Relaxed structures from a DFT study of Al(CH3)2Cl adsorbed on Mo(110)

They can include metastable forms and reference structures, such as a clean host or a free molecule. Learned potentials proposed many of the starting structures, and made any amorphous part.

A slab (AlC2ClH6Mo64), relaxed in rev-vdW-DF2 with the first 32 atoms held:
74
Lattice="10.9074 0 0 -3.6358 10.2836 0 0 0 25" pbc="T T F"
Mo 0 0 6
Mo 2.727 0 6
Mo 5.454 0 6
Mo 8.181 0 6
Mo -0.909 2.571 6
Mo 1.818 2.571 6
Mo 4.545 2.571 6
Mo 7.272 2.571 6
Mo -1.818 5.142 6
Mo 0.909 5.142 6
Mo 3.636 5.142 6
Mo 6.363 5.142 6
Mo -2.727 7.713 6
Mo 0 7.713 6
Mo 2.727 7.713 6
Mo 5.454 7.713 6
Mo 0.909 1.285 8.226
Mo 3.636 1.285 8.226
Mo 6.363 1.285 8.226
Mo 9.089 1.285 8.226
Mo 0 3.856 8.226
Mo 2.727 3.856 8.226
Mo 5.454 3.856 8.226
Mo 8.181 3.856 8.226
Mo -0.909 6.427 8.226
Mo 1.818 6.427 8.226
Mo 4.545 6.427 8.226
Mo 7.272 6.427 8.226
Mo -1.818 8.998 8.226
Mo 0.909 8.998 8.226
Mo 3.636 8.998 8.226
Mo 6.363 8.998 8.226
Mo 2.725 0 10.46
Mo 5.449 0.002 10.466
Mo 8.18 0 10.47
Mo -0.907 2.568 10.461
Mo 1.81 2.577 10.469
Mo 4.543 2.572 10.463
Mo 7.268 2.574 10.466
Mo -1.81 5.132 10.467
Mo 0.899 5.149 10.473
Mo 3.627 5.147 10.469
Mo 6.362 5.144 10.46
Mo -2.722 7.709 10.459
Mo 0.012 7.709 10.466
Mo 2.73 7.712 10.461
Mo 5.459 7.711 10.456
Mo -3.632 10.279 10.456
Mo 0.918 1.252 12.587
Mo 3.643 1.294 12.61
Mo 6.351 1.294 12.609
Mo 9.082 1.27 12.589
Mo 2.738 3.849 12.581
Mo 5.448 3.846 12.61
Mo 8.148 3.834 12.576
Mo -0.922 6.436 12.617
Mo 4.579 6.43 12.587
Mo 7.243 6.432 12.596
Mo -1.832 9.024 12.596
Mo 0.919 9.036 12.576
Mo 3.648 9.011 12.589
Mo 6.362 8.998 12.595
Mo -0.016 3.807 12.695
Mo 1.859 6.459 12.695
H -0.198 2.779 14.721
H 2.765 6.975 14.722
Al 0.429 5.481 14.788
Cl -1.459 6.813 15.122
C 0.016 3.636 15.416
C 2.028 6.488 15.416
H 0.879 3.297 16.009
H -0.884 3.693 16.05
H 2.637 5.789 16.012
H 1.674 7.318 16.049

A slab (AlC2ClH6Mo64), relaxed in rev-vdW-DF2 with the first 32 atoms held:
74
Lattice="10.9074 0 0 -3.6358 10.2836 0 0 0 25" pbc="T T F"
Mo 0 0 6
Mo 2.727 0 6
Mo 5.454 0 6
Mo 8.181 0 6
Mo -0.909 2.571 6
Mo 1.818 2.571 6
Mo 4.545 2.571 6
Mo 7.272 2.571 6
Mo -1.818 5.142 6
Mo 0.909 5.142 6
Mo 3.636 5.142 6
Mo 6.363 5.142 6
Mo -2.727 7.713 6
Mo 0 7.713 6
Mo 2.727 7.713 6
Mo 5.454 7.713 6
Mo 0.909 1.285 8.226
Mo 3.636 1.285 8.226
Mo 6.363 1.285 8.226
Mo 9.089 1.285 8.226
Mo 0 3.856 8.226
Mo 2.727 3.856 8.226
Mo 5.454 3.856 8.226
Mo 8.181 3.856 8.226
Mo -0.909 6.427 8.226
Mo 1.818 6.427 8.226
Mo 4.545 6.427 8.226
Mo 7.272 6.427 8.226
Mo -1.818 8.998 8.226
Mo 0.909 8.998 8.226
Mo 3.636 8.998 8.226
Mo 6.363 8.998 8.226
Mo 0 0 10.449
Mo -1.817 5.157 10.442
Mo 5.447 7.704 10.437
Mo 1.799 10.278 10.438
Mo 2.716 0.007 10.47
Mo 8.167 0.009 10.475
Mo -0.908 2.569 10.481
Mo 1.814 2.571 10.455
Mo 4.554 2.565 10.464
Mo 7.28 2.567 10.483
Mo 0.904 5.148 10.461
Mo 3.635 5.132 10.46
Mo 6.37 5.138 10.463
Mo -2.724 7.709 10.462
Mo -0.002 7.717 10.464
Mo 2.724 7.717 10.463
Mo 3.706 1.283 12.581
Mo 6.34 1.314 12.639
Mo 0.016 3.888 12.582
Mo 2.729 3.876 12.585
Mo 5.385 3.912 12.607
Mo 8.149 3.88 12.633
Mo -0.915 6.424 12.605
Mo 1.811 6.442 12.596
Mo 4.555 6.438 12.598
Mo 7.288 6.395 12.615
Mo -1.839 8.974 12.603
Mo 0.901 8.993 12.608
Mo 3.621 8.997 12.585
Mo 6.345 8.958 12.592
Mo 9.185 1.214 12.666
Mo 0.902 1.327 12.744
Cl 7.835 2.182 14.535
H 2.112 1.97 14.655
Al 7.179 10.23 14.794
C 1.38 1.335 15.207
H 2.009 0.646 15.798
H 0.862 2.031 15.887
H 5.688 8.852 16.392
C 6.478 9.603 16.524
H 9.694 0.169 17.088
H 7.282 9.157 17.131

A slab (AlC2ClH6Mo64), relaxed in rev-vdW-DF2 with the first 32 atoms held:
74
Lattice="10.9074 0 0 -3.6358 10.2836 0 0 0 25" pbc="T T F"
Mo 0 0 6
Mo 2.727 0 6
Mo 5.454 0 6
Mo 8.181 0 6
Mo -0.909 2.571 6
Mo 1.818 2.571 6
Mo 4.545 2.571 6
Mo 7.272 2.571 6
Mo -1.818 5.142 6
Mo 0.909 5.142 6
Mo 3.636 5.142 6
Mo 6.363 5.142 6
Mo -2.727 7.713 6
Mo 0 7.713 6
Mo 2.727 7.713 6
Mo 5.454 7.713 6
Mo 0.909 1.285 8.226
Mo 3.636 1.285 8.226
Mo 6.363 1.285 8.226
Mo 9.089 1.285 8.226
Mo 0 3.856 8.226
Mo 2.727 3.856 8.226
Mo 5.454 3.856 8.226
Mo 8.181 3.856 8.226
Mo -0.909 6.427 8.226
Mo 1.818 6.427 8.226
Mo 4.545 6.427 8.226
Mo 7.272 6.427 8.226
Mo -1.818 8.998 8.226
Mo 0.909 8.998 8.226
Mo 3.636 8.998 8.226
Mo 6.363 8.998 8.226
Mo -1.815 5.144 10.448
Mo 3.656 5.146 10.448
Mo 1.807 10.273 10.435
Mo 7.265 10.274 10.45
Mo 2.716 0.001 10.462
Mo -0.908 2.573 10.483
Mo 1.817 2.572 10.477
Mo 4.541 2.577 10.465
Mo 7.28 2.574 10.452
Mo 0.923 5.136 10.473
Mo 6.374 5.135 10.474
Mo -0.006 7.705 10.458
Mo 2.729 7.707 10.465
Mo 5.454 7.709 10.458
Mo 8.175 7.718 10.462
Mo 4.547 10.274 10.461
Mo 3.69 1.248 12.617
Mo 0.945 1.255 12.637
Mo 6.338 1.261 12.588
Mo 9.059 1.271 12.614
Mo 2.763 3.819 12.637
Mo 5.417 3.825 12.612
Mo -0.065 3.934 12.621
Mo -0.887 6.444 12.584
Mo 1.827 6.447 12.589
Mo 4.538 6.416 12.611
Mo 7.255 6.465 12.571
Mo -1.824 9.026 12.606
Mo 0.915 9.005 12.591
Mo 3.664 8.984 12.601
Mo 6.363 9.007 12.608
Mo 8.217 3.858 12.742
Cl 1.217 2.981 14.529
H 8.413 5.19 14.675
Al 7.353 2.386 14.791
C 8.057 4.282 15.213
H 7.179 4.622 15.787
H 8.877 4.034 15.909
H 6.538 0.54 16.407
C 7.013 1.523 16.529
H 7.965 1.381 17.067
H 6.36 2.151 17.155

A slab (AlC2ClH6Mo64), relaxed in rev-vdW-DF2 with the first 32 atoms held:
74
Lattice="10.9074 0 0 -3.6358 10.2836 0 0 0 25" pbc="T T F"
Mo 0 0 6
Mo 2.727 0 6
Mo 5.454 0 6
Mo 8.181 0 6
Mo -0.909 2.571 6
Mo 1.818 2.571 6
Mo 4.545 2.571 6
Mo 7.272 2.571 6
Mo -1.818 5.142 6
Mo 0.909 5.142 6
Mo 3.636 5.142 6
Mo 6.363 5.142 6
Mo -2.727 7.713 6
Mo 0 7.713 6
Mo 2.727 7.713 6
Mo 5.454 7.713 6
Mo 0.909 1.285 8.226
Mo 3.636 1.285 8.226
Mo 6.363 1.285 8.226
Mo 9.089 1.285 8.226
Mo 0 3.856 8.226
Mo 2.727 3.856 8.226
Mo 5.454 3.856 8.226
Mo 8.181 3.856 8.226
Mo -0.909 6.427 8.226
Mo 1.818 6.427 8.226
Mo 4.545 6.427 8.226
Mo 7.272 6.427 8.226
Mo -1.818 8.998 8.226
Mo 0.909 8.998 8.226
Mo 3.636 8.998 8.226
Mo 6.363 8.998 8.226
Mo 4.545 2.574 10.448
Mo 9.991 2.562 10.45
Mo 2.724 7.733 10.449
Mo 8.174 7.699 10.435
Mo 2.727 0.009 10.452
Mo 5.443 0.008 10.474
Mo 8.177 -0.001 10.458
Mo 10.898 -0.001 10.461
Mo 1.82 2.572 10.483
Mo 7.279 2.567 10.462
Mo -1.813 5.132 10.462
Mo 0.91 5.141 10.477
Mo 6.357 5.133 10.458
Mo 3.625 5.153 10.473
Mo 0.007 7.711 10.465
Mo 5.448 7.713 10.465
Mo 0.905 1.252 12.614
Mo 6.404 1.283 12.571
Mo 9.097 1.288 12.608
Mo 2.821 3.821 12.62
Mo -0.041 3.88 12.638
Mo 5.462 3.882 12.584
Mo 8.209 3.86 12.606
Mo 1.77 6.45 12.637
Mo 4.56 6.442 12.589
Mo 7.276 6.435 12.591
Mo -0.962 6.465 12.617
Mo -1.833 8.967 12.588
Mo 0.892 8.954 12.612
Mo 3.627 8.988 12.611
Mo 6.34 9.02 12.602
Mo 3.625 1.321 12.743
Cl 1.496 4.712 14.529
H 4.803 1.961 14.678
Al 2.531 0.008 14.791
C 4.068 1.32 15.216
H 4.686 0.612 15.795
H 3.553 2.008 15.908
H -2.575 8.901 16.399
C -1.799 9.667 16.525
H 1.399 0.23 17.08
H -0.988 9.245 17.139
